Relaxed structures: Nb3Ba on amorphous HfO2

The learned potential PET-MAD made the oxide and the electrode by melting and quenching. DFT then relaxed the atoms toward forces of 0.1 eV/Å.

A periodic stack of oxide and electrode (Ba10Hf42Nb31O84), relaxed in r2SCAN:
167
Lattice="10.5 0 0 0 10.5 0 0 0 25.1504" pbc="T T T"
O 8.855 3.178 0.011
O 4.393 8.487 0.031
O 9.909 10.441 0.108
Hf 6.741 2.603 0.192
Hf 5.856 6.886 0.291
O 1.561 5.663 0.365
Hf 5.332 10.171 0.434
O 1.223 8.204 0.813
O 6.824 8.738 0.847
O 4.941 1.692 0.957
O 3.975 6.396 1.036
Hf 0.219 3.515 1.133
O 9.612 5.324 1.253
O 2.317 2.721 1.512
Hf 3.402 4.656 1.923
Hf 0.026 9.77 1.928
O 5.281 3.905 2
O 6.957 6.354 1.978
Hf 0.556 6.637 2.059
O 9.497 7.96 2.13
O 10.385 1.871 2.214
O 7.2 2.401 2.272
O 1.997 10.299 2.27
O 8.453 10.206 2.407
O 4.696 10.336 2.358
O 1.196 4.674 2.728
Hf 7.53 8.326 2.779
Hf 5.309 1.834 3.062
Hf 6.929 4.537 3.151
O 1.829 7.759 3.349
Hf 1.769 1.518 3.362
Hf 8.641 1.374 3.522
O 5.475 8.222 3.517
Hf 3.455 9.107 3.454
O 3.5 2.672 3.714
O 8.759 3.657 3.72
O 4.071 5.53 3.722
O 0.03 0.112 3.956
O 6.599 0.673 4.113
O 10.316 6.352 4.228
O 5.834 3.448 4.502
O 3.148 0.207 4.604
Hf 10.484 4.328 4.602
O 7.181 6.033 4.6
O 8.08 8.661 4.699
O 0.84 2.559 4.811
Hf 5.327 6.93 5.119
Hf 3.776 4.132 5.239
O 3.48 7.952 5.3
Hf 1.617 7.073 5.416
O 8.593 1.097 5.538
O 1.901 5.052 5.505
Hf 8.857 6.936 5.665
O 0.02 8.312 5.897
Hf 6.909 10.059 5.883
Hf 10.131 10.292 6.105
O 9.437 4.752 6.272
O 4.797 5.407 6.342
O 6.119 8.185 6.491
O 1.451 0.474 6.63
Hf 3.509 0.775 6.6
O 5.483 0.607 6.74
O 3.513 2.721 6.719
Ba 7.155 3.283 6.797
O 8.341 9.728 7.252
Ba 0.96 3.267 7.646
Nb 9.143 5.755 8.333
Ba 4.03 7.237 8.322
Nb 0.244 7.77 8.286
Nb 7.603 7.87 8.386
Nb 1.358 10.353 8.623
Nb 9.225 10.211 9.165
Ba 4.47 2.421 9.943
Nb 7.137 5.326 10.127
Nb 1.363 5.859 10.169
Nb 8.392 2.181 10.527
Nb 0.752 1.847 10.597
Nb 3.381 9.747 10.648
Nb 6.969 10.216 10.665
Nb 9.038 7.65 10.881
Nb 1.044 8.677 10.915
Nb 6.06 7.728 11.007
Nb 9.659 4.503 11.054
Nb 5.085 5.3 11.732
Nb 3.217 7.02 11.993
Nb 9.704 10.38 11.978
Nb 1.932 4.042 12.064
Nb 1.982 0.829 12.505
Nb 7.271 3.573 12.521
Nb 4.893 9.832 12.677
Nb 0.591 6.226 12.776
Nb 7.873 6.083 13.035
Nb 10.084 2.704 13.057
Nb 7.512 8.963 13.23
Nb 7.685 1.135 13.386
Nb 2.074 9.001 13.56
Nb 5.167 7.344 13.734
Nb 9.838 8.022 13.886
Nb 10.174 0.1 14.528
Ba 3.246 1.463 15.367
Ba 5.883 4.67 15.624
Ba 1.49 5.466 15.883
Ba 6.455 9.137 16.382
Ba 8.87 2.493 16.619
Ba 0.356 9.159 17.78
O 2.876 0.769 18.003
O 7.395 4.442 18.018
O 0.138 6.492 18.152
O 7.892 7.941 18.411
Hf 1.53 2.134 18.589
Hf 8.554 6.077 18.57
O 5.728 9.908 18.801
O 2.058 4.037 18.965
O 10.241 1.591 19.121
O 4.869 2.737 19.389
Hf 4.281 0.6 19.46
Hf 6.57 3.904 19.821
Hf 1.181 5.773 19.764
Hf 7.185 9.03 19.966
O 9.331 9.684 20.035
O 9.706 5.312 20.111
O 7.133 5.825 20.159
O 3.208 5.902 20.324
O 3.205 9.495 20.444
O 2.578 1.794 20.455
O 8.162 2.983 20.539
Hf 3.382 3.724 20.679
O 7.233 0.431 20.787
Hf 9.173 1.106 20.794
O 1.186 7.565 20.809
O 5.517 7.892 20.958
O 5.233 4.405 21.342
Hf 3.446 7.664 21.339
O 8.308 7.898 21.414
O 4.755 0.767 21.458
O 1.248 4.473 21.499
Hf 10.242 8.694 21.654
Hf 9.503 4.232 21.756
O 0.704 0.015 21.939
Hf 6.823 6.763 22.116
O 10.045 2.374 22.193
Hf 2.93 0.171 22.255
O 7.827 4.998 22.621
Hf 6.374 0.644 22.689
O 3.313 3.268 22.731
O 8.775 0.206 22.828
O 2.927 8.803 22.985
O 2.657 6.38 23.065
O 6.587 2.594 23.189
O 6.612 9.159 23.19
Hf 5.202 4.182 23.42
Hf 1.766 4.676 23.549
O 10.226 5.125 23.479
O 5.32 6.346 23.482
O 9.965 8.35 23.532
Hf 0.074 1.102 23.709
O 4.49 0.549 23.876
O 2.035 0.798 23.974
O 7.748 7.084 24.301
Hf 8.312 9.204 24.314
O 0.98 2.937 24.49
Hf 8.568 5.231 24.662
Hf 3.376 2.219 24.834
Hf 2.683 7.484 24.799
O 7.053 0.586 24.862
O 3.538 4.266 24.88
O 6.579 4.717 25.005

A periodic stack of oxide and electrode (Ba10Hf42Nb31O84), relaxed in r2SCAN:
167
Lattice="10.5 0 0 0 10.5 0 0 0 25.1793" pbc="T T T"
O 5.415 3.763 0.092
Hf 1.143 0.442 0.249
O 7.005 5.62 0.476
O 9.338 7.361 0.487
O 9.482 0.405 0.564
Hf 4.707 5.715 0.555
O 3.072 7.388 0.564
O 7.399 9.356 0.607
Hf 0.951 7.235 0.914
Hf 7.882 3.876 0.975
Hf 3.815 2.825 1.113
O 5.413 1.328 1.188
Hf 7.432 7.482 1.207
O 2.465 9.974 1.605
O 1.883 3.388 1.684
O 9.726 3.303 1.844
O 5.454 7.276 1.805
Hf 4.117 8.856 1.771
O 4.299 4.621 2.221
O 0.772 1.02 2.304
O 0.523 5.704 2.342
Hf 9.229 1.18 2.471
O 7.491 2.497 2.483
O 0.444 8.262 2.702
O 7.665 0.06 3.073
O 3.997 2.217 3.099
O 7.47 5.125 3.092
O 8.105 7.696 3.088
Hf 5.931 1.304 3.156
O 4.942 10.006 3.179
Hf 0.665 3.73 3.32
Hf 1.379 9.906 3.4
O 3.115 8.239 3.566
Hf 10.029 6.84 3.896
O 9.534 2.364 4.174
Hf 4.142 3.979 4.153
O 10.005 10.318 4.257
O 2.313 4.804 4.368
O 6.016 3.035 4.523
Hf 8.023 3.728 4.506
O 9.876 4.87 4.532
Hf 6.811 6.522 4.483
O 4.831 5.87 4.632
Hf 7.949 9.457 4.778
Hf 2.976 6.819 4.942
O 2.599 10.48 4.906
O 6.192 8.371 5.082
O 6.256 0.426 5.151
O 0.994 7.149 5.224
Hf 4.51 9.621 5.186
O 1.177 2.478 5.311
O 8.735 7.58 5.371
O 7.375 5.192 5.792
Hf 9.765 1.398 6.051
O 3.875 2.96 6.075
Hf 5.655 2.006 6.342
O 7.947 2.506 6.269
O 3.72 8.095 6.259
Hf 2.446 1.391 6.432
O 8.565 10.297 6.471
O 4.352 0.464 6.809
Ba 1.029 4.683 6.865
O 0.782 0.355 7.01
Ba 10.381 8.417 7.375
Ba 7.833 4.456 8.286
Ba 4.272 7.951 8.804
Ba 7.394 0.678 9.005
Nb 0.673 0.827 9.174
Ba 3.881 2.898 9.837
Nb 0.602 3.213 10.109
Nb 9.512 9.848 10.555
Nb 1.418 5.716 10.7
Nb 9.665 7.056 10.994
Nb 1.644 8.55 11.088
Nb 7.376 8.166 11.734
Nb 1.731 0.712 11.829
Nb 9.408 4.684 11.914
Nb 9.752 1.885 12.01
Nb 4.307 9.851 12.066
Nb 3.428 6.717 12.183
Nb 7.04 0.146 12.663
Nb 1.723 3.677 12.741
Ba 6.129 3.984 12.89
Nb 10.001 9.371 12.987
Nb 0.736 6.473 13.577
Nb 8.524 6.814 13.707
Nb 3.403 1.447 13.818
Nb 5.314 7.862 13.798
Nb 2.419 8.92 13.931
Nb 9.788 3.874 14.362
Nb 8.53 0.963 14.538
Nb 0.767 1.179 14.496
Nb 3.398 5.881 14.675
Nb 5.047 10.294 14.904
Nb 7.616 9.025 14.951
Nb 1.689 3.999 15.357
Nb 10.362 8.957 15.557
Nb 1.718 7.249 16.344
Nb 2.343 10.28 16.391
Nb 4.122 8.278 16.485
Ba 5.176 3.094 16.669
Ba 9.025 6.121 17.27
Ba 9.932 2.024 17.825
O 1.547 0.279 18.268
O 1.289 6.746 18.342
O 4.06 4.83 18.444
Hf 2.136 4.927 18.558
O 4.361 1.867 18.755
Hf 0.84 8.775 18.9
O 9.229 8.115 19.039
O 4.913 7.598 19.063
O 1.597 3.015 19.224
O 7.97 1.293 19.485
O 6.501 3.755 19.458
Hf 5.49 5.674 19.511
Hf 2.66 1.28 19.624
O 9.668 4.077 19.654
O 6.149 10.112 19.687
Hf 8.27 9.776 19.81
Hf 6.017 1.678 19.971
Hf 4.539 9.126 20.286
O 2.505 9.55 20.287
O 7.447 6.011 20.357
O 10.247 10.065 20.468
O 2.118 5.062 20.737
O 0.724 7.688 20.672
Hf 8.083 4.013 20.892
Hf 9.27 7.079 20.961
O 4.274 0.83 21.053
Hf 0.67 3.626 21.141
O 7.688 8.474 21.226
O 4.817 5.802 21.316
O 1.82 1.822 21.466
O 6.805 2.485 21.682
O 9.746 5.279 21.878
O 9.455 2.697 21.955
Hf 0.966 9.187 22.004
O 5.034 8.535 22.116
Hf 6.566 6.929 22.28
O 4.119 3.464 22.618
Hf 3.043 5.326 22.561
Hf 3.31 1.484 22.836
O 7.195 4.879 22.809
O 2.373 7.281 22.755
O 9.929 7.972 22.851
O 1.482 4.036 23.013
O 2.64 9.996 23.145
O 10.442 0.045 23.311
Hf 5.968 3.28 23.34
O 7.89 0.077 23.512
O 5.232 1.305 23.512
Hf 9.208 1.706 23.629
Hf 9.053 6.073 23.729
Hf 3.76 8.309 23.699
O 4.827 6.482 23.8
O 7.529 7.554 23.986
Hf 9.123 9.162 24.399
O 0.379 2.192 24.618
O 0.608 5.992 24.59
O 7.479 2.329 24.716
O 9.257 4.231 24.691
Hf 6.332 0.338 24.858
O 2.842 1.651 24.882
O 3.046 4.688 24.946
Hf 0.987 4.059 25.06
O 0.704 8.979 25.088
O 4.803 9.435 25.091

A periodic stack of oxide and electrode (Ba10Hf42Nb31O84), relaxed in r2SCAN:
167
Lattice="10.5 0 0 0 10.5 0 0 0 25.9261" pbc="T T T"
Hf 3.18 9.226 0.021
Hf 5.422 1.917 0.17
Hf 8.105 9.74 0.204
O 1.798 0.321 0.409
Hf 5.384 6.901 0.365
O 9.618 8.352 0.404
O 4.34 0.301 0.96
O 1.357 5.465 1.051
O 1.542 8.295 1.077
O 6.657 8.547 1.109
O 6.84 0.657 1.188
O 6.955 5.768 1.243
O 3.567 2.837 1.318
O 0.714 2.45 1.434
O 4.063 5.461 1.481
O 9.216 4.673 1.659
O 4.174 8.216 1.686
O 9.133 0.044 1.897
O 6.163 2.884 1.891
Hf 2.548 1.031 2.208
Hf 2.63 6.873 2.151
Hf 0.528 4.115 2.446
Hf 10.298 8.835 2.352
Hf 5.602 9.696 2.473
Hf 7.91 1.629 2.692
Hf 4.678 3.906 2.754
O 1.186 10.219 3.025
Hf 7.777 5.574 3.114
O 8.752 7.403 3.082
O 0.929 7.325 3.263
O 3.933 0.023 3.442
O 2.191 4.681 3.548
O 5.727 5.457 3.487
O 6.903 0.403 3.815
O 7.912 3.57 3.768
O 1.911 1.938 3.892
O 5.567 8.528 4.116
O 9.274 1.473 4.314
O 3.313 6.957 4.322
O 10.081 5.282 4.372
O 9.668 9.453 4.404
O 4.426 3.059 4.545
Hf 0.664 0.478 4.933
Hf 9.53 3.459 5.021
Hf 1.406 6.362 4.98
O 7.404 6.364 5.123
Hf 8.951 7.685 5.127
Hf 5.293 6.594 5.193
Hf 2.462 3.305 5.326
Hf 4.088 9.591 5.317
Hf 8.149 0.233 5.614
O 0.626 2.516 5.936
O 2.187 10.049 5.852
O 0.129 7.361 6.168
O 1.976 4.999 6.265
O 4.936 0.508 6.369
O 5.306 4.902 6.403
O 7.866 8.868 6.363
O 7.317 1.795 6.533
Hf 5.408 2.629 6.47
O 4.656 8.012 6.528
O 9.873 0.29 6.678
O 3.417 2.729 6.972
Ba 7.132 5.398 8.338
Ba 3.265 5.152 8.444
Ba 6.053 9.386 8.36
Ba 2.697 0.857 8.509
Ba 9.34 2.22 8.498
Ba 10.265 8.597 8.514
Nb 5.43 2.599 10.295
Nb 4.018 7.578 10.964
Nb 7.846 2.979 11.648
Nb 4.48 10.191 11.634
Nb 7.185 0.31 11.715
Nb 0.74 4.235 11.728
Nb 8.639 5.669 11.735
Nb 1.433 6.93 11.742
Nb 6.625 8.019 11.693
Nb 5.852 5.116 11.755
Nb 1.726 9.426 11.841
Nb 3.405 4.71 11.874
Nb 9.813 0.867 11.998
Nb 2.107 1.697 11.967
Nb 9.416 8.388 12.123
Nb 5.025 2.269 12.756
Nb 4.051 7.485 13.545
Nb 10.02 3.201 13.705
Nb 7.024 6.856 14.044
Nb 7.33 4.127 14.227
Nb 9.756 6.148 14.171
Nb 8.399 9.406 14.209
Nb 0.457 0.317 14.344
Nb 7.615 1.548 14.302
Nb 2.324 2.802 14.305
Nb 1.825 5.524 14.318
Nb 5.704 9.986 14.312
Nb 3.25 10.331 14.301
Nb 1.083 8.223 14.442
Nb 4.6 4.872 14.517
Nb 4.806 2.254 15.213
Ba 3.835 7.785 17.227
Ba 0.752 3.655 17.378
Ba 8.527 7.844 17.523
Ba 7.047 2.879 17.698
O 2.83 9.555 19.144
O 0.176 7.875 19.17
Hf 0.81 9.766 19.207
O 9.233 3.412 19.391
O 2.551 4.045 19.421
O 4.505 6.492 19.631
O 0.817 1.419 19.684
O 4.37 1.484 19.708
O 7.723 6.348 19.687
O 9.279 10.235 19.739
O 6.019 8.906 19.846
O 7.407 1.378 20.003
O 6.508 3.969 20.157
Hf 2.541 2.306 20.345
Hf 4.304 9.975 20.43
Hf 9.382 1.723 20.524
Hf 8.344 4.724 20.702
Hf 3.401 5.32 20.768
Hf 6.106 6.908 20.795
Hf 5.808 2.314 20.989
Hf 7.657 9.804 20.988
Hf 0.231 7.397 21.153
O 0.99 9.343 21.183
O 1.99 6.481 21.285
O 8.827 8.187 21.559
O 2.909 0.775 21.695
O 3.978 3.224 21.709
O 5.828 0.314 21.774
O 9.98 5.577 21.78
O 9.126 3.124 22.081
O 1.512 3.176 22.088
O 4.862 5.759 22.114
O 3.89 8.958 22.11
O 8.547 0.643 22.258
O 7.348 5.694 22.278
O 6.49 8.266 22.292
O 6.527 2.972 22.744
Hf 2.062 9.676 22.833
Hf 0.287 4.316 23.238
Hf 2.967 2.088 23.409
Hf 8.29 7.331 23.386
Hf 5.823 4.754 23.581
Hf 5.553 9.654 23.574
O 1.21 0.843 23.704
Hf 8.097 2.021 23.758
O 3.723 0.205 24.141
O 1.593 5.547 24.236
O 7.592 8.938 24.337
O 6.413 0.823 24.548
O 2.003 8.548 24.46
O 4.38 3.047 24.581
O 9.629 3.298 24.629
O 9.512 5.991 24.644
O 6.93 6.169 24.701
O 1.766 3.094 24.781
O 4.543 5.562 24.905
O 4.85 8.421 24.991
O 9.117 0.832 25.153
O 7.043 3.404 25.203
Hf 0.755 7.188 25.252
Hf 0.477 1.59 25.485
Hf 2.902 4.713 25.688
Hf 8.244 4.907 25.822
